Relaxed structures from a DFT study of the gas-phase protolysis Ru(EtCp)(dmpd) + HI → Ru(EtCp)I + Hdmpd; Hdmpd: 2,4-dimethyl-1,3-pentadiene, dmpd: 2,4-dimethylpentadienyl

They can include metastable forms and fragments. Learned potentials proposed many of the starting structures.

The products' complex (14 C, 21 H, 1 I and 1 Ru atoms, singlet), relaxed in ωB97X-D3(BJ):
37
pbc="F F F"
Ru 0.202 -0.178 -0.141
C 0.288 -2.482 2.19
H 0.42 -3.393 1.592
H 0.708 -2.669 3.195
C 1.053 -1.318 1.587
C 2.526 -1.655 1.434
H 2.928 -2.091 2.367
H 3.128 -0.772 1.177
H 2.657 -2.405 0.638
C 0.746 0.033 1.912
H 1.564 0.732 2.121
C -0.543 0.632 1.706
C -1.58 -0.109 1.077
H -2.437 0.475 0.727
H -1.824 -1.133 1.347
C -0.702 2.112 1.962
H -1.074 2.261 2.989
H -1.441 2.553 1.277
H 0.247 2.659 1.865
C -2.644 0.711 -2.462
H -2.829 0.046 -1.606
H -3.457 0.571 -3.191
H -2.691 1.755 -2.11
C -1.293 0.383 -3.092
H -1.14 0.984 -4.006
H -1.281 -0.673 -3.401
C -0.117 0.614 -2.184
C 0.09 1.694 -1.284
H -0.626 2.482 -1.057
C 1.395 1.556 -0.705
H 1.845 2.233 0.021
C 2.037 0.421 -1.295
H 3.039 0.055 -1.078
C 1.104 -0.172 -2.171
H 1.261 -1.081 -2.748
I -0.775 -2.523 -0.964
H -0.785 -2.308 2.31

An intermediate (14 C, 21 H, 1 I and 1 Ru atoms, singlet), relaxed in ωB97X-D3(BJ):
37
pbc="F F F"
Ru -0.215 0.447 0.105
C -0.386 -1.556 1.192
H -0.131 -2.521 0.741
H -1.134 -1.685 1.985
C 0.805 -0.747 1.538
C 2.171 -1.374 1.419
H 2.355 -2.046 2.274
H 2.965 -0.614 1.4
H 2.239 -1.977 0.502
C 0.678 0.554 2.091
H 1.616 1.064 2.333
C -0.491 1.39 2.041
C -1.742 0.928 1.557
H -2.48 1.699 1.317
H -2.201 -0.028 1.81
C -0.283 2.866 2.299
H -0.455 3.077 3.367
H -1.005 3.466 1.726
H 0.734 3.196 2.043
C 0.667 -2.406 -2.495
H 1.594 -2.089 -3
H 0.371 -3.376 -2.92
H 0.9 -2.571 -1.431
C -0.459 -1.39 -2.661
H -1.397 -1.765 -2.216
H -0.67 -1.231 -3.732
C -0.175 -0.042 -2.064
C -1.171 0.952 -1.766
H -2.244 0.816 -1.907
C -0.502 2.098 -1.231
H -0.977 3.027 -0.915
C 0.898 1.803 -1.16
H 1.678 2.473 -0.796
C 1.095 0.485 -1.683
H 2.048 -0.034 -1.763
I -3.55 -1.779 -0.362
H -1.146 -1.108 0.361

The products' complex (14 C, 21 H, 1 I and 1 Ru atoms, singlet), relaxed in ωB97X-D3(BJ):
37
pbc="F F F"
Ru 0.228 -0.326 -0.14
C 0.564 -1.995 2.664
H -0.503 -1.82 2.828
H 1.067 -1.916 3.645
C 1.227 -0.996 1.734
C 2.697 -1.321 1.541
H 3.2 -1.459 2.515
H 3.229 -0.536 0.985
H 2.796 -2.263 0.981
C 0.873 0.384 1.757
H 1.66 1.146 1.74
C -0.462 0.865 1.527
C -1.493 -0.036 1.144
H -2.399 0.423 0.732
H -1.665 -0.986 1.642
C -0.699 2.355 1.483
H -1.121 2.676 2.45
H -1.429 2.619 0.703
H 0.228 2.924 1.316
C -2.743 -0.001 -2.589
H -2.471 -0.649 -3.437
H -3.754 0.389 -2.782
H -2.771 -0.633 -1.688
C -1.745 1.142 -2.419
H -2.096 1.837 -1.638
H -1.688 1.736 -3.349
C -0.358 0.687 -2.056
C 0.623 1.445 -1.337
H 0.485 2.463 -0.974
C 1.83 0.674 -1.235
H 2.758 1.002 -0.768
C 1.594 -0.587 -1.842
H 2.295 -1.415 -1.931
C 0.243 -0.565 -2.346
H -0.245 -1.396 -2.848
I -0.646 -2.846 -0.308
H 0.69 -3.022 2.299
